Relaxed structures: P2/c GdTaO4(001) on P63/mmc MoSe2(0001)

2 cells of GdTaO4(001) on 6 of MoSe2(0001), with [010] along [1-100]; the film is strained by +5.0% and −3.4% in the plane and +0.1% along its normal. The learned potential PET-MAD placed the film on the substrate, for up to three pairs of terminations. DFT then relaxed up to 6 Å on each side of the interface, with the rest of the substrate held and the rest of the film rigid, and the same atoms of each slab alone.

The interface (14 Gd, 24 Mo, 56 O, 48 Se and 14 Ta atoms), relaxed in r2SCAN+rVV10:
156
Lattice="0 5.733 0 -9.9299 0 0 0 0 57.6" pbc="T T F"
Se -8.27 0.955 6.989
Se -4.96 0.955 6.989
Se -1.65 0.955 6.989
Se -9.925 3.822 6.989
Se -6.615 3.822 6.989
Se -3.305 3.822 6.989
Mo -9.927 1.91 8.644
Mo -6.617 1.91 8.644
Mo -3.307 1.91 8.644
Mo -8.272 4.777 8.644
Mo -4.962 4.777 8.644
Mo -1.652 4.777 8.644
Se -8.273 0.954 10.293
Se -4.963 0.954 10.293
Se -1.653 0.954 10.293
Se -9.928 3.821 10.293
Se -6.617 3.821 10.293
Se -3.308 3.821 10.293
Se -6.62 1.911 13.578
Se -3.31 1.911 13.578
Se 0 1.911 13.578
Se -8.275 4.777 13.578
Se -4.965 4.777 13.578
Se -1.655 4.777 13.578
Mo -8.275 0.956 15.237
Mo -4.965 0.956 15.237
Mo -1.655 0.956 15.237
Mo -6.62 3.822 15.237
Mo -3.31 3.822 15.237
Mo 0 3.822 15.237
Se -6.62 1.911 16.896
Se -3.31 1.911 16.896
Se 0 1.911 16.896
Se -8.275 4.777 16.896
Se -4.965 4.777 16.896
Se -1.655 4.777 16.896
Se -8.275 0.956 20.141
Se -4.965 0.956 20.141
Se -1.655 0.956 20.141
Se -6.62 3.822 20.141
Se -3.31 3.822 20.141
Se 0 3.822 20.141
Mo -6.62 1.911 21.8
Mo -3.31 1.911 21.8
Mo 0 1.911 21.8
Mo -8.275 4.777 21.8
Mo -4.965 4.777 21.8
Mo -1.655 4.777 21.8
Se -8.275 0.956 23.459
Se -4.965 0.956 23.459
Se -1.655 0.956 23.459
Se -6.62 3.822 23.459
Se -3.31 3.822 23.459
Se 0 3.822 23.459
Se -9.911 1.925 26.698
Se -6.598 1.908 26.713
Se -3.303 1.92 26.714
Se -8.252 4.787 26.696
Se -4.95 4.788 26.71
Se -1.643 4.798 26.696
Mo -9.912 3.843 28.348
Mo -8.261 0.96 28.36
Mo -4.95 0.957 28.382
Mo -1.635 0.976 28.357
Mo -6.607 3.821 28.36
Mo -3.29 3.836 28.359
Se -9.909 1.944 30.005
Se -6.618 1.908 30.031
Se -3.284 1.928 30.032
Se -8.256 4.779 30.014
Se -4.952 4.764 30.006
Se -1.634 4.807 30.001
O -9.578 0.341 32.659
O -4.664 0.442 32.695
O -1.534 3.597 32.875
O -6.534 3.678 32.873
Gd -7.921 1.872 33.715
Gd -2.976 1.877 33.704
Ta -0.448 4.815 33.726
Ta -5.419 4.854 33.731
O -9.081 3.63 34.448
O -4.117 3.655 34.422
O -6.693 0.002 34.906
O -1.729 5.728 34.873
O -9.236 0.626 35.24
O -4.266 0.624 35.259
O -6.76 2.636 35.53
O -1.806 2.636 35.537
Ta -5.601 1.41 36.383
Ta -0.64 1.411 36.372
Gd -8.106 4.516 36.361
Gd -3.138 4.517 36.356
O -9.468 2.682 37.162
O -4.501 2.69 37.162
O -6.919 0.68 37.662
O -1.955 0.676 37.653
O -9.563 5.691 37.741
O -4.597 5.694 37.746
O -7.063 3.733 38.25
O -2.098 3.733 38.25
Gd -8.381 1.869 39.021
Gd -3.416 1.869 39.021
Ta -5.9 4.98 39.017
Ta -0.935 4.98 39.017
O -9.695 3.735 39.784
O -4.73 3.735 39.784
O -9.855 0.7 40.329
O -4.89 0.7 40.329
O -7.203 5.648 40.358
O -2.238 5.648 40.358
O -7.364 2.614 40.9
O -2.399 2.614 40.9
Ta -6.195 1.369 41.667
Ta -1.23 1.369 41.667
Gd -8.681 4.481 41.666
Gd -3.716 4.481 41.666
O -5.027 2.615 42.433
O -0.062 2.615 42.433
O -7.498 0.703 43.008
O -2.534 0.703 43.008
O -5.188 5.648 42.977
O -0.223 5.648 42.977
O -7.661 3.733 43.546
O -2.696 3.733 43.546
Gd -8.979 1.869 44.317
Gd -4.014 1.869 44.317
Ta -6.497 4.98 44.313
Ta -1.532 4.98 44.313
O -5.328 3.735 45.08
O -0.363 3.735 45.08
O -7.803 5.687 45.583
O -2.838 5.687 45.583
O -5.476 0.685 45.655
O -0.511 0.685 45.655
O -7.901 2.691 46.134
O -2.936 2.691 46.134
Ta -6.796 1.425 46.929
Ta -1.831 1.425 46.929
Gd -9.251 4.518 46.955
Gd -4.286 4.518 46.955
O -5.612 2.637 47.757
O -0.647 2.637 47.757
O -8.138 0.646 48.042
O -3.173 0.646 48.042
O -5.702 5.718 48.45
O -0.738 5.718 48.45
O -8.266 3.635 48.837
O -3.301 3.635 48.837
Gd -9.405 1.85 49.513
Gd -4.44 1.85 49.513
Ta -6.969 4.789 49.61
Ta -2.004 4.789 49.61
O -5.893 3.555 50.451
O -0.928 3.555 50.451
O -7.823 0.33 50.634
O -2.858 0.33 50.634

The strained slab of P2/c GdTaO4(001) alone (14 Gd, 56 O and 14 Ta atoms), relaxed in r2SCAN+rVV10:
84
Lattice="0 5.733 0 -9.9299 0 0 0 0 32" pbc="T T F"
O -9.56 0.372 6.989
O -4.596 0.372 6.989
O -6.503 3.631 7.189
O -1.538 3.631 7.189
Ta -5.408 4.836 8.039
Ta -0.443 4.836 8.039
Gd -7.928 1.874 8.075
Gd -2.963 1.874 8.075
O -9.083 3.651 8.778
O -4.118 3.651 8.778
O -6.684 0.014 9.203
O -1.719 0.014 9.203
O -9.227 0.644 9.586
O -4.262 0.644 9.586
O -6.766 2.648 9.878
O -1.801 2.648 9.878
Ta -5.596 1.424 10.715
Ta -0.63 1.424 10.715
Gd -8.098 4.533 10.691
Gd -3.133 4.533 10.691
O -9.463 2.701 11.499
O -4.498 2.701 11.499
O -6.915 0.687 11.987
O -1.95 0.687 11.987
O -9.556 5.707 12.076
O -4.591 5.707 12.076
O -7.057 3.747 12.584
O -2.092 3.747 12.584
Gd -8.374 1.882 13.355
Gd -3.409 1.882 13.355
Ta -5.893 4.994 13.351
Ta -0.928 4.994 13.351
O -9.689 3.749 14.118
O -4.724 3.749 14.118
O -9.848 0.714 14.663
O -4.884 0.714 14.663
O -7.197 5.662 14.692
O -2.232 5.662 14.692
O -7.357 2.628 15.234
O -2.393 2.628 15.234
Ta -6.188 1.383 16.001
Ta -1.223 1.383 16.001
Gd -8.674 4.494 16
Gd -3.709 4.494 16
O -5.021 2.629 16.767
O -0.056 2.629 16.767
O -7.492 0.717 17.342
O -2.527 0.717 17.342
O -5.181 5.662 17.311
O -0.216 5.662 17.311
O -7.655 3.747 17.88
O -2.69 3.747 17.88
Ta -6.491 4.994 18.647
Ta -1.526 4.994 18.647
Gd -8.972 1.882 18.651
Gd -4.007 1.882 18.651
O -5.322 3.749 19.414
O -0.357 3.749 19.414
O -7.796 5.701 19.917
O -2.832 5.701 19.917
O -5.47 0.699 19.988
O -0.505 0.699 19.988
O -7.894 2.705 20.468
O -2.929 2.705 20.468
Ta -6.789 1.439 21.262
Ta -1.825 1.439 21.262
Gd -9.244 4.532 21.288
Gd -4.279 4.532 21.288
O -5.606 2.651 22.091
O -0.641 2.651 22.091
O -8.132 0.66 22.376
O -3.167 0.66 22.376
O -5.696 5.732 22.784
O -0.731 5.732 22.784
O -8.26 3.649 23.171
O -3.295 3.649 23.171
Gd -9.399 1.864 23.847
Gd -4.434 1.864 23.847
Ta -6.963 4.803 23.944
Ta -1.998 4.803 23.944
O -5.887 3.569 24.785
O -0.922 3.569 24.785
O -7.817 0.344 24.968
O -2.852 0.344 24.968
